Relaxed structures from a DFT study of interstitial H near the interface of amorphous HfO2 on amorphous InGaZnO4

They can include metastable forms and reference structures, such as a clean host or a free molecule. Learned potentials proposed many of the starting structures, and made any amorphous part.

A periodic cell (Ga20HHf40In20O160Zn20, charge +1), relaxed in HSE06:
261
Lattice="11 0 0 0 11 0 0 0 26.3517" pbc="T T T"
O 7.867 1.029 0.049
O 6.04 8.399 0.116
In 1.716 9.332 0.241
O 5.179 0.088 0.457
O 4.363 5.734 0.64
Ga 0.924 4.361 0.717
O 3.411 8.268 0.689
In 9.515 2.176 0.854
O 10.405 5.641 0.92
Zn 5.26 2.037 0.995
H 5.261 5.591 0.962
O 0.161 8.021 1.103
O 7.664 9.76 1.518
Zn 7.002 7.592 1.644
O 7.129 5.427 1.675
In 4.81 9.582 1.804
O 0.743 10.336 1.829
In 1.894 1.06 1.921
In 9.715 9.599 1.859
O 0.844 2.9 2.015
O 1.86 5.435 1.966
Zn 7.278 0.588 2.055
O 3.675 2.144 2.195
Ga 8.967 5.518 2.257
O 8.79 7.443 2.338
O 6.644 2.419 2.356
Ga 0.571 6.763 2.41
In 3.542 6.708 2.47
O 9.268 0.879 2.628
O 9.237 3.673 2.612
O 5.355 7.786 2.805
O 3.182 10.436 2.828
Zn 2.946 3.774 2.882
Zn 6.21 4.18 2.992
O 1.856 7.853 3.149
O 5.855 10.848 3.375
O 4.499 4.875 3.475
O 10.447 5.924 3.646
Ga 1.565 9.653 3.582
Zn 4.232 0.922 3.709
Zn 8.171 2.452 3.838
In 0.11 3.868 3.795
O 10.321 9.328 3.914
O 1.214 0.626 4.098
O 7.671 6.007 4.533
In 9.146 7.614 4.529
In 10.19 0.398 4.604
O 2.001 4.053 4.573
In 5.83 7.236 4.775
Ga 6.848 10.401 4.827
O 3.682 6.863 4.86
O 6.768 3.31 5.005
O 7.326 8.682 4.969
O 8.172 0.7 5.221
O 10.205 2.653 5.184
O 3.743 1.699 5.393
O 2.061 9.452 5.422
In 3.647 4.85 5.536
Ga 7.259 4.836 5.895
In 2.024 0.617 6.094
Zn 5.432 2.16 6.063
Ga 2.999 8.03 6.08
O 5.978 0.087 6.309
O 5.635 5.656 6.285
O 9.923 7.502 6.473
O 10.96 10.743 6.493
O 4.76 8.464 6.667
Zn 0.395 8.79 6.777
Ga 10.637 3.044 6.941
Ga 7.74 0.97 7.088
O 1.84 7.405 7.332
O 0.072 4.756 7.423
O 8.326 4.891 7.396
Ga 4.879 10.135 7.447
O 3.317 4.516 7.548
O 1.005 1.918 7.591
Ga 9.764 6.083 7.587
O 6.48 2.248 7.687
Zn 5.53 6.972 7.742
O 3.138 10.688 7.691
O 9.198 2.161 7.763
Zn 1.753 5.597 8.073
O 8.454 10.582 8.06
In 10.39 0.369 8.432
O 7.169 7.287 8.691
O 0.597 9.506 8.824
In 7.798 3.45 8.926
O 5.748 10.398 9.011
Zn 2.025 2.247 9.162
Ga 2.375 9.982 9.25
Ga 4.203 4.523 9.256
O 4.501 6.426 9.264
O 10.239 6.649 9.332
In 7.551 9.194 9.265
Zn 5.497 1.371 9.446
O 3.933 2.674 9.537
O 6.104 4.476 9.996
O 3.626 8.889 10.012
O 2.392 5.379 10.097
Ga 10.891 8.309 10.063
O 2.143 0.455 10.266
O 7.17 1.946 10.278
O 10.091 0.887 10.39
In 6.321 6.594 10.549
Ga 3.147 7.118 10.547
O 8.988 3.95 10.619
O 9.269 9.004 10.591
Ga 9.612 5.673 10.788
O 1.356 2.737 10.946
O 1.381 7.876 11.068
O 6.475 8.77 11.081
Ga 4.9 9.818 11.115
O 5.019 0.644 11.284
In 8.327 0.674 11.37
Zn 0.644 0.597 11.552
In 3.378 1.833 11.564
Ga 1.698 4.394 11.626
O 8.165 6.425 11.613
Zn 6.791 3.362 11.692
O 10.989 5.188 11.903
O 4.539 6.718 11.869
O 3.482 3.905 12.145
In 9.862 3.235 12.482
In 8.581 8.438 12.532
O 0.296 9.937 12.567
O 4.236 9.398 12.799
O 7.934 2.165 12.893
Ga 4.46 5.209 12.886
Ga 1.044 8.306 12.954
O 8.096 10.501 13.009
O 10.775 1.553 13.189
O 6.185 4.522 13.157
O 2.641 1.012 13.317
O 10.382 7.468 13.35
O 2.004 6.687 13.449
Zn 5.533 8.26 13.511
O 1.159 3.904 13.593
Zn 7.757 5.796 13.725
O 7.237 7.634 13.838
Zn 10.276 10.711 13.946
O 9.386 4.601 13.999
Hf 0.225 5.715 14.128
Zn 3.257 10.314 14.143
Hf 1.429 2.109 14.46
Hf 7.432 0.962 14.628
O 4.259 5.503 14.713
O 1.845 8.838 14.747
O 5.666 2.249 15.08
Hf 2.99 7.125 15.264
O 4.721 8.19 15.34
Hf 5.676 4.229 15.395
O 8.97 10.878 15.388
O 0.669 0.299 15.518
O 8.447 2.346 15.721
O 7.349 5.189 15.689
O 6.097 10.816 15.722
O 2.879 2.599 15.844
O 1.652 5.654 15.827
O 0.107 2.775 15.941
O 10.211 5.995 15.92
O 3.349 10.723 16.054
Hf 9.192 4.257 16.201
Hf 4.529 1.243 16.514
Hf 10.01 1.14 16.574
Hf 1.318 9.715 16.707
Hf 5.854 9.022 16.778
O 7.524 8.018 16.952
O 2.412 7.836 17.141
O 10.818 8.237 17.146
O 5.396 4.278 17.337
Hf 0.611 6.386 17.446
Hf 1.768 3.326 17.475
O 10.89 4.319 17.66
O 10.481 10.581 17.824
O 5.106 7.395 17.924
O 5.856 1.45 18.035
O 8.322 4.605 17.978
Hf 6.765 6.097 18.148
Hf 9.057 8.729 18.147
O 9.348 1.964 18.304
O 3.482 2.259 18.252
O 2.266 10.228 18.352
O 5.107 9.904 18.519
O 2.11 5.122 18.557
O 7.97 10.375 18.566
O 1.047 1.946 18.653
Hf 3.551 8.478 19.003
Hf 5.228 3.196 19.128
O 8.139 7.162 19.214
Hf 9.834 3.765 19.312
O 10.604 6.1 19.342
Hf 9.676 0.4 19.638
Hf 6.32 0.229 19.732
Hf 2.563 0.815 19.659
O 5.863 5.272 19.709
O 1.684 7.741 19.701
O 9.995 8.902 19.989
O 6.843 2.485 20.16
O 4.563 1.246 20.364
Hf 1.39 5.736 20.377
O 0.522 0.145 20.615
O 8.663 4.763 20.579
O 2.993 9.896 20.618
O 0.44 3.999 20.73
O 4.279 7.582 20.665
O 9.712 2.173 20.755
O 4.176 3.811 20.764
O 8.111 0.146 20.917
Hf 9.273 6.686 20.925
Hf 0.816 9.093 21.038
O 2.283 1.968 21.366
O 5.989 9.907 21.443
Hf 4.686 5.7 21.553
Hf 7.508 3.537 21.723
O 0.185 7.001 21.772
Hf 0.397 2.194 21.854
O 7.9 7.804 21.881
O 2.566 5.907 21.996
Hf 4.191 9.209 22.235
Hf 4.135 2.289 22.273
O 6.503 5.201 22.31
Hf 7.902 9.765 22.388
O 2.096 8.651 22.612
O 10.066 9.54 22.58
O 4.021 0.21 22.84
O 6.158 2.4 22.871
O 8.954 5.66 22.905
O 5.084 7.37 23.116
O 8.694 2.903 23.232
O 4.154 4.256 23.162
O 0.63 0.807 23.461
O 0.407 3.369 23.512
Hf 1.564 6.929 23.455
Hf 7.227 6.72 23.564
O 8.508 0.112 23.999
O 7.24 8.75 24.116
O 3.297 2.138 24.291
Hf 9.743 4.382 24.301
Hf 10.402 10.414 24.364
O 3.963 9.266 24.506
O 6.118 0.289 24.556
Hf 7.314 1.961 24.556
O 0.1 6.02 24.598
O 2.985 6.296 24.773
Hf 4.126 0.249 24.863
O 0.622 8.632 24.893
Hf 1.214 2.063 25.013
O 5.835 5.815 24.971
Hf 4.042 4.283 25.084
O 8.455 6.336 25.306
Hf 4.559 7.471 25.308
O 8.321 3.532 25.607
O 5.594 3.058 25.71
Hf 7.273 10.013 25.777
O 10.771 0.837 25.904
O 10.791 3.369 25.944
Hf 10.148 7.282 25.852
O 9.295 9.247 25.866
O 2.302 3.697 25.994
O 2.372 0.394 26.096
Zn 7.092 4.886 26.164

A periodic cell (Ga20HHf40In20O160Zn20, charge -1), relaxed in HSE06:
261
Lattice="11 0 0 0 11 0 0 0 26.3517" pbc="T T T"
O 7.906 1.057 0.029
O 6.09 8.398 0.07
In 1.729 9.41 0.181
O 4.251 5.941 0.4
O 5.26 0.113 0.491
Ga 0.868 4.328 0.701
O 3.427 8.398 0.681
In 9.597 2.069 0.91
H 5.154 3.893 0.878
O 10.405 5.632 0.94
Zn 5.21 2.094 0.981
O 0.244 7.992 1.096
O 7.671 9.757 1.533
Zn 7.045 7.646 1.647
O 7.255 5.556 1.7
In 4.821 9.627 1.828
O 0.779 10.305 1.849
In 9.74 9.578 1.889
Zn 7.266 0.587 2.049
In 1.906 1.045 1.958
O 0.732 2.822 1.958
O 1.853 5.346 1.977
In 3.6 6.695 2.223
O 3.643 2.136 2.28
Ga 9.017 5.531 2.34
Zn 5.967 4.228 2.36
Ga 0.635 6.747 2.425
O 8.858 7.501 2.391
O 6.621 2.375 2.463
O 9.306 0.781 2.608
O 9.239 3.662 2.667
O 5.364 7.799 2.764
Zn 3.008 3.827 2.878
O 3.204 10.441 2.893
O 1.955 7.803 3.141
O 5.866 10.829 3.424
O 4.553 4.97 3.451
Ga 1.599 9.604 3.588
O 10.503 5.912 3.665
Zn 4.266 0.934 3.757
Zn 8.029 2.595 3.832
In 0.142 3.83 3.784
O 10.393 9.311 3.956
O 1.221 0.627 4.118
In 10.194 0.414 4.597
O 2.04 4.018 4.571
O 7.76 5.961 4.558
In 9.165 7.629 4.559
In 5.846 7.099 4.664
Ga 6.849 10.347 4.867
O 3.721 6.863 4.956
O 7.291 8.61 4.985
O 10.267 2.641 5.21
O 8.2 0.61 5.255
O 6.889 3.168 5.285
O 2.063 9.431 5.45
O 3.758 1.686 5.456
In 3.67 4.857 5.529
Ga 7.304 4.807 5.917
In 2.023 0.614 6.099
Ga 3.035 8.037 6.14
Zn 5.43 2.146 6.15
O 5.678 5.626 6.288
O 6 0.067 6.358
O 9.943 7.515 6.502
O 10.971 10.754 6.511
O 4.75 8.492 6.772
Zn 0.419 8.806 6.764
Ga 10.657 3.051 6.955
Ga 7.749 0.978 7.08
O 0.092 4.764 7.444
O 1.847 7.428 7.39
O 8.343 4.914 7.453
Ga 4.882 10.156 7.505
O 1.01 1.921 7.626
O 3.333 4.514 7.552
Ga 9.783 6.092 7.606
Zn 5.572 6.976 7.71
O 3.141 10.727 7.727
O 6.467 2.186 7.803
O 9.203 2.174 7.769
Zn 1.776 5.608 8.069
O 8.455 10.608 8.106
In 10.398 0.384 8.436
O 7.189 7.298 8.704
In 7.813 3.444 8.944
O 0.603 9.533 8.852
O 5.741 10.395 9.087
Zn 2.043 2.257 9.175
Ga 4.225 4.535 9.25
O 4.524 6.437 9.253
O 10.254 6.667 9.349
In 7.562 9.202 9.283
Ga 2.379 9.998 9.267
Zn 5.526 1.388 9.485
O 3.94 2.694 9.569
O 6.116 4.481 10.004
O 3.63 8.902 10.026
O 2.413 5.392 10.104
Ga 10.904 8.323 10.074
O 2.168 0.466 10.299
O 7.198 1.964 10.339
O 10.11 0.9 10.402
In 6.33 6.597 10.543
Ga 3.164 7.13 10.535
O 9.027 3.954 10.622
O 9.281 9.014 10.611
Ga 9.626 5.684 10.792
O 1.356 2.755 10.954
O 1.394 7.886 11.076
O 6.493 8.767 11.105
Ga 4.926 9.84 11.106
O 5.04 0.67 11.323
In 8.36 0.677 11.396
Zn 0.66 0.598 11.562
In 3.389 1.848 11.581
Ga 1.708 4.412 11.624
O 8.172 6.423 11.617
Zn 6.793 3.352 11.722
O 0.01 5.219 11.905
O 4.546 6.728 11.865
O 3.476 3.916 12.175
In 9.891 3.241 12.477
In 8.58 8.44 12.54
O 0.301 9.943 12.575
O 4.252 9.418 12.793
O 7.96 2.169 12.922
Ga 4.46 5.227 12.888
Ga 1.053 8.313 12.957
O 8.103 10.5 13.025
O 10.785 1.551 13.188
O 6.179 4.526 13.15
O 2.651 1.016 13.325
O 10.387 7.48 13.355
O 2.01 6.693 13.455
Zn 5.537 8.271 13.512
O 1.147 3.906 13.588
Zn 7.758 5.792 13.71
O 7.235 7.628 13.837
O 9.393 4.609 13.984
Zn 10.29 10.714 13.963
Hf 0.229 5.723 14.128
Zn 3.275 10.317 14.15
Hf 1.434 2.114 14.462
Hf 7.441 0.971 14.641
O 4.263 5.523 14.715
O 1.852 8.851 14.742
O 5.669 2.263 15.074
Hf 2.986 7.138 15.274
O 4.713 8.208 15.337
Hf 5.669 4.239 15.4
O 8.985 10.894 15.397
O 0.682 0.315 15.518
O 8.45 2.357 15.73
O 7.348 5.187 15.657
O 6.095 10.829 15.718
O 2.883 2.625 15.831
O 1.645 5.657 15.823
O 0.107 2.796 15.923
O 10.202 6.011 15.907
O 3.357 10.736 16.059
Hf 9.185 4.272 16.193
Hf 4.524 1.268 16.515
Hf 10.025 1.163 16.585
Hf 1.314 9.724 16.719
Hf 5.833 9.046 16.792
O 7.508 8.058 16.928
O 2.397 7.846 17.137
O 10.806 8.255 17.125
O 5.386 4.286 17.334
Hf 0.594 6.404 17.443
Hf 1.757 3.348 17.463
O 10.872 4.33 17.649
O 10.476 10.591 17.813
O 5.093 7.41 17.927
O 5.832 1.463 18.026
O 8.302 4.623 17.954
Hf 9.039 8.753 18.129
O 3.463 2.292 18.245
Hf 6.735 6.105 18.172
O 9.332 1.973 18.298
O 2.258 10.238 18.354
O 2.092 5.144 18.542
O 5.101 9.918 18.533
O 1.03 1.939 18.591
O 7.953 10.397 18.556
Hf 3.548 8.496 19.05
Hf 5.202 3.21 19.149
O 8.118 7.186 19.193
Hf 9.812 3.776 19.302
O 10.579 6.134 19.309
Hf 9.662 0.404 19.638
Hf 2.553 0.834 19.661
O 5.841 5.277 19.706
O 1.667 7.768 19.695
Hf 6.303 0.255 19.752
O 9.975 8.946 19.959
O 6.847 2.506 20.112
O 4.546 1.287 20.344
Hf 1.367 5.764 20.367
O 8.636 4.779 20.547
O 0.513 0.16 20.594
O 3.002 9.934 20.629
O 9.705 2.186 20.737
O 0.414 4.024 20.695
O 4.257 7.579 20.682
O 4.158 3.848 20.796
O 8.102 0.164 20.914
Hf 9.245 6.694 20.913
Hf 0.782 9.119 21.045
O 2.251 2.002 21.326
O 5.981 9.921 21.437
Hf 4.642 5.721 21.619
Hf 7.484 3.545 21.714
O 0.153 7.01 21.733
O 7.876 7.818 21.843
Hf 0.37 2.226 21.86
O 2.527 5.904 21.98
Hf 4.086 2.347 22.309
O 6.485 5.211 22.289
Hf 4.171 9.273 22.31
Hf 7.878 9.773 22.389
O 10.086 9.519 22.541
O 2.079 8.674 22.597
O 4.093 0.262 22.84
O 6.144 2.368 22.76
O 8.93 5.667 22.874
O 5.109 7.428 23.126
O 8.664 2.895 23.206
O 4.153 4.275 23.265
O 0.55 0.819 23.426
O 0.339 3.391 23.506
Hf 1.515 6.949 23.451
Hf 7.218 6.735 23.553
O 8.544 0.101 23.972
O 3.039 2.054 24.126
O 7.347 8.724 24.113
Hf 9.641 4.388 24.311
Hf 10.39 10.401 24.343
O 6.183 0.144 24.488
Hf 7.223 1.946 24.529
O 3.945 9.365 24.535
O 0.072 6.007 24.597
O 2.965 6.363 24.64
Hf 4.192 0.412 24.88
O 5.843 5.796 24.911
O 0.625 8.617 24.875
Hf 1.178 2.067 24.98
Hf 4.078 4.399 25.238
O 5.307 2.517 25.342
O 8.479 6.357 25.285
Hf 4.54 7.502 25.341
O 8.083 3.623 25.498
Hf 7.304 9.997 25.78
O 10.822 0.76 25.907
O 10.67 3.349 25.935
Hf 10.18 7.279 25.872
O 9.328 9.239 25.9
O 2.263 3.719 25.965
O 2.427 0.463 26.146
Zn 7.099 5.108 26.208

A periodic cell (Ga20HHf40In20O160Zn20, charge -1), relaxed in HSE06:
261
Lattice="11 0 0 0 11 0 0 0 26.3517" pbc="T T T"
O 6.045 8.422 0.094
In 1.692 9.349 0.261
O 4.305 5.795 0.414
O 5.15 0.124 0.457
O 3.422 8.33 0.634
Ga 0.783 4.31 0.747
In 9.579 2.017 0.827
Zn 5.12 2.045 1.03
O 10.327 5.585 0.962
O 0.153 7.993 1.129
H 8.675 3.398 1.279
O 7.666 9.807 1.476
O 7.15 5.394 1.648
Zn 6.936 7.449 1.568
In 4.822 9.594 1.797
O 0.692 10.336 1.834
In 9.671 9.522 1.904
Zn 7.245 0.63 1.981
In 1.803 1.089 1.954
O 1.816 5.396 1.954
O 0.615 2.891 2.062
O 3.548 2.186 2.241
In 3.622 6.643 2.195
Ga 8.937 5.492 2.309
O 8.724 7.428 2.34
O 6.486 2.381 2.441
Ga 0.655 6.809 2.472
O 9.198 0.875 2.707
O 5.341 7.788 2.769
O 3.184 10.473 2.789
Zn 2.885 3.848 2.895
Zn 6.143 4.224 2.885
O 2.013 7.888 3.056
O 4.465 4.934 3.433
O 5.83 10.857 3.377
O 9.051 4.05 3.474
Ga 1.632 9.647 3.574
Zn 4.209 0.948 3.706
Zn 8.028 2.447 3.821
O 10.57 6.115 3.755
O 10.288 9.319 3.942
In 0.065 3.972 3.961
O 1.22 0.561 4.091
In 9.115 7.624 4.544
In 10.178 0.411 4.599
O 2.004 4.094 4.615
O 7.568 6.129 4.601
In 5.778 7.297 4.765
Ga 6.838 10.455 4.825
O 3.682 6.892 4.941
O 7.296 8.74 4.996
O 6.639 3.312 5.064
O 8.152 0.759 5.251
O 10.484 2.506 5.299
O 3.7 1.658 5.423
O 2.039 9.427 5.441
In 3.667 4.89 5.54
Ga 7.22 4.848 5.857
In 1.974 0.616 6.101
Zn 5.374 2.18 6.095
Ga 2.994 8.039 6.146
O 5.966 0.115 6.332
O 5.598 5.64 6.33
O 9.891 7.522 6.513
O 10.941 10.731 6.507
O 4.75 8.495 6.728
Zn 0.375 8.79 6.756
Ga 10.673 3.019 7.021
Ga 7.718 1.001 7.098
O 8.305 4.899 7.372
O 1.822 7.429 7.403
O 0.059 4.755 7.465
Ga 4.866 10.172 7.463
O 3.289 4.503 7.566
Ga 9.739 6.083 7.589
O 0.998 1.865 7.702
O 6.446 2.25 7.729
Zn 5.539 6.976 7.735
O 3.119 10.704 7.71
O 9.181 2.179 7.795
Zn 1.743 5.602 8.079
O 8.428 10.615 8.09
In 10.379 0.37 8.441
O 7.174 7.287 8.698
In 7.783 3.479 8.91
O 0.59 9.535 8.855
O 5.728 10.406 9.045
Zn 2.062 2.232 9.205
Ga 4.197 4.536 9.247
O 4.496 6.439 9.266
O 10.229 6.658 9.338
In 7.542 9.196 9.258
Ga 2.37 9.989 9.263
Zn 5.511 1.389 9.454
O 3.949 2.686 9.574
O 6.1 4.493 9.994
O 3.623 8.894 10.023
O 2.402 5.377 10.12
Ga 10.886 8.315 10.059
O 2.193 0.445 10.32
O 7.18 1.972 10.282
O 10.093 0.9 10.406
In 6.317 6.6 10.547
Ga 3.147 7.124 10.544
O 8.987 3.962 10.61
O 9.262 9.013 10.588
Ga 9.614 5.681 10.789
O 1.363 2.73 10.976
O 1.378 7.876 11.061
O 6.475 8.767 11.079
Ga 4.91 9.835 11.1
O 5.065 0.659 11.315
In 8.318 0.676 11.356
Zn 0.657 0.613 11.549
In 3.415 1.833 11.593
Ga 1.709 4.393 11.639
O 8.164 6.429 11.613
Zn 6.798 3.37 11.685
O 10.995 5.189 11.896
O 4.541 6.728 11.873
O 3.49 3.901 12.171
In 9.869 3.23 12.458
In 8.575 8.447 12.525
O 0.294 9.94 12.546
O 4.242 9.412 12.787
O 7.945 2.169 12.882
Ga 4.466 5.218 12.883
Ga 1.049 8.313 12.942
O 8.058 10.502 12.987
O 6.186 4.524 13.139
O 10.789 1.562 13.188
O 2.665 1.014 13.332
O 10.383 7.478 13.336
O 2.007 6.692 13.434
Zn 5.533 8.266 13.497
O 1.171 3.917 13.589
Zn 7.756 5.797 13.704
O 7.235 7.636 13.828
Zn 10.305 10.716 13.938
O 9.393 4.603 13.971
Hf 0.226 5.722 14.114
Zn 3.276 10.313 14.149
Hf 1.443 2.12 14.454
Hf 7.428 0.957 14.601
O 4.265 5.515 14.709
O 1.851 8.848 14.724
O 5.662 2.249 15.063
Hf 2.989 7.136 15.253
O 4.717 8.207 15.324
O 8.976 10.873 15.347
Hf 5.671 4.227 15.389
O 0.688 0.306 15.487
O 7.349 5.177 15.643
O 8.45 2.345 15.677
O 6.099 10.822 15.709
O 2.89 2.614 15.836
O 1.651 5.663 15.805
O 0.109 2.781 15.914
O 10.206 5.998 15.896
O 3.358 10.732 16.054
Hf 9.191 4.256 16.169
Hf 10.013 1.144 16.532
Hf 4.535 1.254 16.519
Hf 1.317 9.725 16.703
Hf 5.852 9.029 16.774
O 7.517 8.017 16.906
O 2.409 7.846 17.12
O 10.815 8.24 17.107
O 5.397 4.272 17.324
Hf 0.607 6.395 17.431
Hf 1.773 3.334 17.469
O 10.891 4.321 17.63
O 10.495 10.582 17.762
O 8.309 4.595 17.926
O 5.106 7.4 17.906
O 5.862 1.463 18.028
Hf 6.742 6.084 18.146
Hf 9.043 8.721 18.103
O 9.326 1.942 18.24
O 3.482 2.27 18.248
O 2.259 10.243 18.341
O 2.107 5.13 18.535
O 5.106 9.914 18.505
O 7.954 10.364 18.507
O 1.043 1.953 18.625
Hf 3.548 8.487 19.009
Hf 5.224 3.204 19.155
O 8.13 7.165 19.179
Hf 9.83 3.722 19.261
O 10.593 6.134 19.29
Hf 9.69 0.361 19.593
Hf 6.318 0.239 19.724
Hf 2.57 0.825 19.673
O 5.844 5.27 19.688
O 1.67 7.752 19.669
O 9.982 8.99 19.925
O 6.852 2.509 20.16
O 4.571 1.266 20.353
Hf 1.371 5.745 20.36
O 8.639 4.734 20.485
O 0.542 0.14 20.579
O 9.755 2.133 20.645
O 4.255 7.575 20.646
O 3.013 9.91 20.595
O 0.403 4.016 20.687
O 4.17 3.818 20.788
O 8.117 0.132 20.871
Hf 9.253 6.629 20.887
Hf 0.794 9.104 21.012
O 2.273 1.983 21.362
O 5.993 9.9 21.413
Hf 4.649 5.711 21.61
Hf 7.534 3.561 21.729
O 0.149 6.999 21.715
Hf 0.369 2.194 21.842
O 7.921 7.777 21.835
O 2.526 5.917 21.973
Hf 4.184 9.221 22.247
Hf 4.121 2.333 22.32
O 6.493 5.203 22.276
Hf 7.904 9.72 22.33
O 10.107 9.505 22.532
O 2.071 8.677 22.575
O 4.033 0.228 22.822
O 8.931 5.579 22.804
O 6.186 2.409 22.855
O 8.867 2.762 23.048
O 5.071 7.375 23.071
O 4.141 4.273 23.22
O 0.6 0.796 23.427
Hf 1.509 6.963 23.439
O 0.482 3.387 23.451
Hf 7.23 6.697 23.569
O 8.539 0.068 23.915
O 7.233 8.752 24.053
Hf 9.728 4.357 24.227
O 3.247 2.108 24.28
Hf 10.426 10.363 24.329
Hf 7.434 1.86 24.412
O 6.113 0.277 24.527
O 3.963 9.273 24.467
O 0.067 6.015 24.573
O 2.929 6.359 24.67
Hf 4.117 0.237 24.862
O 5.873 5.871 24.905
O 0.626 8.615 24.889
Hf 1.21 2.072 24.971
O 8.064 3.667 25.166
Hf 3.94 4.384 25.204
O 8.475 6.406 25.226
Hf 4.56 7.433 25.315
Hf 7.282 9.99 25.743
O 10.739 3.36 25.821
O 9.296 9.222 25.824
O 10.778 0.793 25.873
O 5.428 3.173 25.869
Hf 10.134 7.243 25.866
O 2.353 0.391 26.094
O 2.223 3.666 26.055
Zn 6.824 4.71 26.215
O 7.867 1.001 26.287
